Relaxed structures: P63/mmc V2AlC(0001) on I4/mcm CuAl2(110)

3 cells of V2AlC(0001) on 1 of CuAl2(110), with [01-10] along [001]; the film is strained by −1.9% and −3.9% in the plane and +1.6% along its normal. The learned potential PET-MAD placed the film on the substrate, for up to three pairs of terminations. DFT then relaxed up to 6 Å on each side of the interface, with the rest of the substrate held and the rest of the film rigid, and the same atoms of each slab alone.

The strained slab of P63/mmc V2AlC(0001) alone (6 Al, 6 C and 12 V atoms), relaxed in r2SCAN+rVV10:
24
Lattice="4.7912 0 0 2.3956 4.2355 0 0 0 25.6" pbc="T T F"
V 1.119 0.708 7.226
V 3.514 2.12 7.226
V 5.91 3.532 7.226
C 2.728 0.702 8.319
C 5.124 2.113 8.319
C 2.728 3.525 8.318
V 4.334 0.696 9.495
V 1.939 2.107 9.495
V 4.334 3.519 9.495
Al 1.151 0.702 11.681
Al 3.547 2.114 11.681
Al 5.942 3.526 11.681
V 4.334 0.703 13.849
V 1.939 2.115 13.849
V 4.334 3.527 13.849
C 2.733 0.703 15.013
C 5.128 2.115 15.013
C 2.733 3.527 15.013
V 1.134 0.702 16.16
V 3.529 2.114 16.16
V 5.925 3.526 16.16
Al 4.323 0.705 18.372
Al 1.927 2.116 18.372
Al 4.323 3.528 18.372

The interface (18 Al, 6 C, 6 Cu and 12 V atoms), relaxed in r2SCAN+rVV10:
42
Lattice="4.7912 0 0 2.3956 4.2355 0 0 0 38.4" pbc="T T F"
Al 4.783 0.748 7.22
Al 4.786 3.497 7.218
Al 2.391 2.121 8.469
Cu 1.195 0.005 9.354
Cu 3.589 0.005 9.357
Al 4.786 2.123 10.057
Al 2.392 0.781 11.453
Al 2.393 3.469 11.451
Al 4.791 2.118 12.777
Cu 1.199 0.003 13.539
Cu 3.595 0 13.552
Al 2.396 2.121 14.213
Al 4.799 0.719 15.653
Al 4.785 3.516 15.651
Al 2.411 2.116 16.842
Cu 3.584 0.018 17.857
Cu 3.585 4.219 17.852
Al 4.823 2.118 18.014
V 2.38 2.114 19.776
V 4.774 0.683 20.111
V 4.772 3.55 20.112
C 1.594 0.729 21.173
C 3.958 2.115 21.158
C 6.383 3.504 21.172
V 3.182 0.717 22.332
V 5.595 2.114 22.324
V 3.183 3.511 22.332
Al 4.801 0.705 24.505
Al 2.406 2.117 24.505
Al 4.801 3.529 24.505
V 3.193 0.706 26.673
V 5.589 2.118 26.673
V 3.193 3.53 26.673
C 1.592 0.706 27.837
C 3.987 2.118 27.837
C 6.383 3.53 27.837
V 4.784 0.706 28.984
V 2.388 2.117 28.984
V 4.784 3.529 28.984
Al 3.182 0.708 31.195
Al 5.577 2.119 31.195
Al 3.182 3.531 31.195
